Relaxed structures from a DFT study of the aqueous oxidation of the Si-As bond of Si(OH)3-AsH2 (a cluster model of arsenic-doped silicon) by peracetic acid; 3 further explicit waters, multistep oxidation

They can include metastable forms and fragments. Learned potentials proposed many of the starting structures.

The reactants' complex (1 As, 2 C, 15 H, 9 O and 1 Si atoms, singlet), relaxed in B3LYP-D4 in a continuum of water:
28
pbc="F F F"
O 1.441 1.196 -0.551
Si 1.253 1.297 1.092
O 1.297 2.908 1.435
O -0.223 0.746 1.544
As 2.828 0.087 2.37
O -0.004 -3.3 0.547
O -0.858 -2.688 -0.424
C -0.228 -1.775 -1.194
C -1.153 -1.233 -2.237
O 0.939 -1.47 -1.042
O -0.458 -1.761 2.599
O -2.274 1.35 -0.027
O -0.643 2.534 -1.889
H 1.387 0.286 -0.919
H 2.07 3.425 1.16
H -1.022 0.957 0.971
H 2.721 -1.133 1.462
H 3.997 0.676 1.586
H -0.184 -2.725 1.367
H -0.917 -1.736 -3.189
H -0.96 -0.159 -2.355
H -2.206 -1.413 -1.986
H -0.417 -0.835 2.255
H -1.356 -1.869 2.947
H -2.676 0.545 -0.389
H -1.799 1.768 -0.788
H -0.725 2.22 -2.802
H 0.169 2.102 -1.542

The products' complex (1 As, 2 C, 15 H, 9 O and 1 Si atoms, singlet), relaxed in B3LYP-D4 in a continuum of water:
28
pbc="F F F"
O 1.398 -1.457 -1.966
Si 0.254 -0.561 -1.243
O -1.122 -0.777 -2.084
O -0.08 -1.039 0.303
As -0.248 2.498 -0.715
O 0.768 0.999 -1.2
O -3.358 -0.463 -0.603
C -3.478 -0.582 0.617
C -4.787 -0.438 1.334
O -2.461 -0.846 1.416
O 3.982 -1.02 -1.346
O 1.755 -0.269 2.087
O 3.165 1.125 0.156
H 2.361 -1.301 -1.765
H -1.964 -0.673 -1.572
H 0.585 -0.79 1.009
H 0.678 3.461 -1.452
H 0.48 2.714 0.612
H 2.349 1.254 -0.383
H -4.993 -1.354 1.909
H -4.715 0.393 2.054
H -5.598 -0.248 0.622
H 4.508 -0.755 -2.117
H 3.878 -0.199 -0.809
H 2.373 0.257 1.527
H 2.283 -1.01 2.423
H -1.582 -0.921 0.927
H 3.567 2 0.26

An intermediate (1 As, 2 C, 15 H, 9 O and 1 Si atoms, singlet), relaxed in B3LYP-D4 in a continuum of water:
28
pbc="F F F"
O 3.085 0.138 0.86
Si 1.691 0.284 0.07
O 0.492 0.819 1.003
O 1.953 1.023 -1.334
As 0.949 -1.968 -0.467
O -0.815 -2.048 -0.441
O -1.888 0.08 -1.501
C -2.34 1.064 -0.831
C -3.558 1.779 -1.372
O -1.814 1.479 0.241
O 0.135 0.771 -3.198
O 3.007 -0.821 3.308
O 0.319 -0.37 3.526
H 3.096 -0.233 1.797
H -0.461 1.041 0.645
H 1.275 0.953 -2.079
H 1.317 -3.009 0.542
H 1.373 -2.527 -1.794
H -1.208 -1.2 -0.827
H -4.353 1.05 -1.588
H -3.925 2.544 -0.676
H -3.287 2.258 -2.328
H -0.652 0.481 -2.675
H 0.337 0.03 -3.791
H 2.035 -0.755 3.494
H 3.208 -1.769 3.327
H -0.238 -1.159 3.447
H 0.269 0.065 2.645

An intermediate (1 As, 2 C, 15 H, 9 O and 1 Si atoms, singlet), relaxed in B3LYP-D4 in a continuum of water:
28
pbc="F F F"
O -2.665 -0.344 -0.463
Si -1.101 -0.73 -0.955
O -0.618 -1.611 0.365
O -1.585 -1.456 -2.368
As -0.603 1.745 -0.692
O 1.072 2.19 -0.257
O 1.958 -1.565 -0.231
C 1.753 -0.97 -1.304
C 2.872 -0.551 -2.213
O 0.562 -0.647 -1.721
O -0.623 -0.257 2.756
O -3.069 0.794 2.036
O 1.858 0.581 1.764
H -2.799 0.069 0.422
H 0.353 -1.806 0.349
H -2.547 -1.559 -2.428
H -0.76 2.585 -1.928
H -1.442 2.496 0.31
H -2.21 0.513 2.429
H 3.825 -0.985 -1.888
H 2.646 -0.844 -3.248
H 2.94 0.549 -2.189
H -0.607 -0.826 3.541
H 1.021 0.343 2.225
H 1.374 1.611 0.499
H -3.003 1.758 1.955
H 2.077 -0.219 1.252
H -0.683 -0.867 1.982

An intermediate (1 As, 2 C, 15 H, 9 O and 1 Si atoms, singlet), relaxed in B3LYP-D4 in a continuum of water:
28
pbc="F F F"
O 3.184 0.066 0.887
Si 1.802 0.283 0.064
O 0.558 0.848 0.846
O 2.219 0.91 -1.371
As 1.06 -2.004 -0.451
O -0.717 -2.085 -0.472
O -1.821 0.177 -1.466
C -2.296 1.122 -0.81
C -3.649 1.697 -1.116
O -1.677 1.669 0.194
O 0.275 0.907 -3.185
O 2.795 -0.87 3.359
O 0.109 -0.369 3.214
H 3.105 -0.28 1.824
H -0.711 1.26 0.406
H 1.517 0.953 -2.083
H 1.369 -3.049 0.577
H 1.482 -2.633 -1.75
H -1.088 -1.231 -0.816
H -4.374 1.247 -0.417
H -3.659 2.783 -0.957
H -3.95 1.448 -2.141
H -0.502 0.601 -2.669
H 0.418 0.222 -3.856
H 1.809 -0.783 3.413
H 2.97 -1.822 3.406
H -0.429 -1.155 3.035
H 0.2 0.088 2.335

A reactant or product on its own (1 As, 5 H, 4 O and 1 Si atoms, singlet), relaxed in B3LYP-D4 in a continuum of water:
11
pbc="F F F"
O -0.982 -1.433 0.489
Si -0.252 0.015 0.727
O -1.013 0.746 1.977
O 1.286 -0.303 1.196
O -0.317 0.971 -0.585
As 0.406 0.788 -2.286
H -1.88 -1.447 0.126
H -0.764 1.653 2.212
H 1.928 -0.587 0.528
H -0.161 -0.61 -2.553
H 1.75 0.208 -1.831
